Relaxed crystal structures

CoNi2Sn4 (C2/m), relaxed in PBEsol:
{"group": "C2/m", "cell": {"a": 12.141, "b": 3.992, "c": 5.2, "beta": 105.31}, "sites": [["Co", "2a", 0, 0, 0], ["Ni", "4i", 0.2169, 0, 0.3357], ["Sn", "4i", 0.168, 0, 0.8095], ["Sn", "4i", 0.4273, 0, 0.6949]]}

Y6CoNi (Pmc21), relaxed in r2SCAN:
{"group": "Pmc2_1", "cell": {"a": 9.695, "b": 6.326, "c": 6.875}, "sites": [["Y", "2a", 0, 0.1078, 0], ["Y", "2b", 0.5, 0.3934, 0.0826], ["Y", "4c", 0.1785, 0.4314, 0.3735], ["Y", "4c", 0.3154, 0.0721, 0.716], ["Co", "2a", 0, 0.2935, 0.6583], ["Ni", "2b", 0.5, 0.191, 0.4308]]}
